Relaxed crystal structures

BaCaZnP2 (Cmc21), relaxed in LAK:
{"group": "Cmc2_1", "cell": {"a": 4.254, "b": 17.069, "c": 7.011}, "sites": [["Ba", "4a", 0, 0.2012, 0], ["Ca", "4a", 0, 0.0246, 0.3012], ["Zn", "4a", 0, 0.4113, 0.1412], ["P", "4a", 0, 0.1562, 0.5531], ["P", "4a", 0, 0.4465, 0.5089]]}

BaZn2P2 (I4/mmm), relaxed in LAK:
{"group": "I4/mmm", "cell": {"a": 4.049, "c": 13.499}, "sites": [["Ba", "2a", 0, 0, 0], ["Zn", "4d", 0, 0.5, 0.25], ["P", "4e", 0, 0, 0.3576]]}

BaZn2P2 (I4/mmm), relaxed in HSE06:
{"group": "I4/mmm", "cell": {"a": 4.024, "c": 13.261}, "sites": [["Ba", "2a", 0, 0, 0], ["Zn", "4d", 0, 0.5, 0.25], ["P", "4e", 0, 0, 0.3596]]}

BaMg2P2 (I4/mmm), relaxed in LAK:
{"group": "I4/mmm", "cell": {"a": 4.227, "c": 13.6}, "sites": [["Ba", "2a", 0, 0, 0], ["Mg", "4d", 0, 0.5, 0.25], ["P", "4e", 0, 0, 0.358]]}

SrMg2P2 (I4/mmm), relaxed in LAK:
{"group": "I4/mmm", "cell": {"a": 4.142, "c": 13.222}, "sites": [["Sr", "2a", 0, 0, 0], ["Mg", "4d", 0, 0.5, 0.25], ["P", "4e", 0, 0, 0.3638]]}

KBaMg3P3 (P4/nmm), relaxed in LAK:
{"group": "P4/nmm", "origin": 1, "cell": {"a": 4.291, "c": 21.176}, "sites": [["Mg", "2a", 0, 0, 0], ["Mg", "4f", 0, 0, 0.3185], ["P", "2c", 0, 0.5, 0.068], ["Ba", "2c", 0, 0.5, 0.8412], ["P", "2c", 0, 0.5, 0.2501], ["P", "2c", 0, 0.5, 0.613], ["K", "2c", 0, 0.5, 0.4492]]}

CsBaMg3P3 (P4/nmm), relaxed in LAK:
{"group": "P4/nmm", "origin": 1, "cell": {"a": 4.31, "c": 22.584}, "sites": [["Mg", "2a", 0, 0, 0], ["Mg", "4f", 0, 0, 0.2979], ["P", "2c", 0, 0.5, 0.0634], ["Ba", "2c", 0, 0.5, 0.8516], ["P", "2c", 0, 0.5, 0.234], ["P", "2c", 0, 0.5, 0.6387], ["Cs", "2c", 0, 0.5, 0.4394]]}

BaZn2AlP3 (P42/mmc), relaxed in LAK:
{"group": "P4_2/mmc", "cell": {"a": 6.843, "c": 6.758}, "sites": [["Ba", "2d", 0, 0.5, 0.5], ["Al", "2e", 0, 0, 0.25], ["Zn", "4m", 0.2542, 0.5, 0], ["P", "4l", 0.2453, 0, 0.5], ["P", "2f", 0.5, 0.5, 0.25]]}

Cs4Ba3Mg10P10 (I4/mmm), relaxed in LAK:
{"group": "I4/mmm", "cell": {"a": 4.327, "c": 76.638}, "sites": [["Ba", "2a", 0, 0, 0], ["Ba", "4e", 0, 0, 0.2936], ["Cs", "4e", 0, 0, 0.4145], ["Cs", "4e", 0, 0, 0.1209], ["Mg", "8g", 0, 0.5, 0.0439], ["Mg", "8g", 0, 0.5, 0.1625], ["Mg", "4d", 0, 0.5, 0.25], ["P", "4e", 0, 0, 0.4748], ["P", "4e", 0, 0, 0.0625], ["P", "4e", 0, 0, 0.3562], ["P", "4e", 0, 0, 0.1812], ["P", "4e", 0, 0, 0.2314]]}

Cs4Ba3Mg10P10 (I4/mmm), relaxed in r2SCAN:
{"group": "I4/mmm", "cell": {"a": 4.329, "c": 76.05}, "sites": [["Ba", "2a", 0, 0, 0], ["Ba", "4e", 0, 0, 0.2935], ["Cs", "4e", 0, 0, 0.4149], ["Cs", "4e", 0, 0, 0.1213], ["Mg", "8g", 0, 0.5, 0.0438], ["Mg", "8g", 0, 0.5, 0.1627], ["Mg", "4d", 0, 0.5, 0.25], ["P", "4e", 0, 0, 0.4752], ["P", "4e", 0, 0, 0.0625], ["P", "4e", 0, 0, 0.356], ["P", "4e", 0, 0, 0.1817], ["P", "4e", 0, 0, 0.2312]]}

Cs4Ba3Mg10P10 (R-3m), relaxed in LAK:
{"group": "R-3m", "cell": {"a": 4.396, "c": 138.964}, "sites": [["Ba", "3a", 0, 0, 0], ["Ba", "6c", 0, 0, 0.4726], ["Cs", "6c", 0, 0, 0.0553], ["Cs", "6c", 0, 0, 0.4172], ["Mg", "6c", 0, 0, 0.3541], ["Mg", "6c", 0, 0, 0.7008], ["Mg", "6c", 0, 0, 0.7717], ["Mg", "6c", 0, 0, 0.1185], ["Mg", "6c", 0, 0, 0.8267], ["P", "6c", 0, 0, 0.682], ["P", "6c", 0, 0, 0.3728], ["P", "6c", 0, 0, 0.0998], ["P", "6c", 0, 0, 0.7906], ["P", "6c", 0, 0, 0.1546]]}

Cs4Ba3Mg10P10 (Immm), relaxed in LAK:
{"group": "Immm", "cell": {"a": 4.346, "b": 4.409, "c": 76.779}, "sites": [["Ba", "2a", 0, 0, 0], ["Ba", "4i", 0, 0, 0.298], ["Cs", "4i", 0, 0, 0.4155], ["Cs", "4i", 0, 0, 0.1191], ["Mg", "4j", 0.5, 0, 0.0435], ["Mg", "4j", 0.5, 0, 0.4564], ["Mg", "4j", 0.5, 0, 0.16], ["Mg", "4j", 0.5, 0, 0.3398], ["Mg", "4i", 0, 0, 0.2487], ["P", "4i", 0, 0, 0.4749], ["P", "4i", 0, 0, 0.0619], ["P", "4i", 0, 0, 0.3583], ["P", "4i", 0, 0, 0.1787], ["P", "4j", 0.5, 0, 0.268]]}

Cs4Ba3Mg10P10 (Amm2), relaxed in LAK:
{"group": "Amm2", "cell": {"a": 4.447, "b": 4.357, "c": 76.606}, "sites": [["P", "2a", 0, 0, 0], ["Mg", "2b", 0.5, 0, 0.0177], ["Mg", "2a", 0, 0, 0.5179], ["P", "2b", 0.5, 0, 0.5367], ["Ba", "2a", 0, 0, 0.0588], ["P", "2a", 0, 0, 0.5898], ["Mg", "2b", 0.5, 0, 0.6066], ["Mg", "2a", 0, 0, 0.108], ["P", "2b", 0.5, 0, 0.1262], ["Cs", "2a", 0, 0, 0.6476], ["Cs", "2b", 0.5, 0, 0.1813], ["P", "2a", 0, 0, 0.7052], ["Mg", "2b", 0.5, 0, 0.723], ["Mg", "2a", 0, 0, 0.2231], ["P", "2b", 0.5, 0, 0.242], ["Ba", "2a", 0, 0, 0.7641], ["P", "2a", 0, 0, 0.2951], ["Mg", "2b", 0.5, 0, 0.3118], ["Mg", "2a", 0, 0, 0.8132], ["P", "2b", 0.5, 0, 0.8315], ["Ba", "2a", 0, 0, 0.3536], ["P", "2a", 0, 0, 0.8847], ["Mg", "2b", 0.5, 0, 0.9014], ["Mg", "2a", 0, 0, 0.4028], ["P", "2b", 0.5, 0, 0.421], ["Cs", "2a", 0, 0, 0.9424], ["Cs", "2b", 0.5, 0, 0.4761]]}
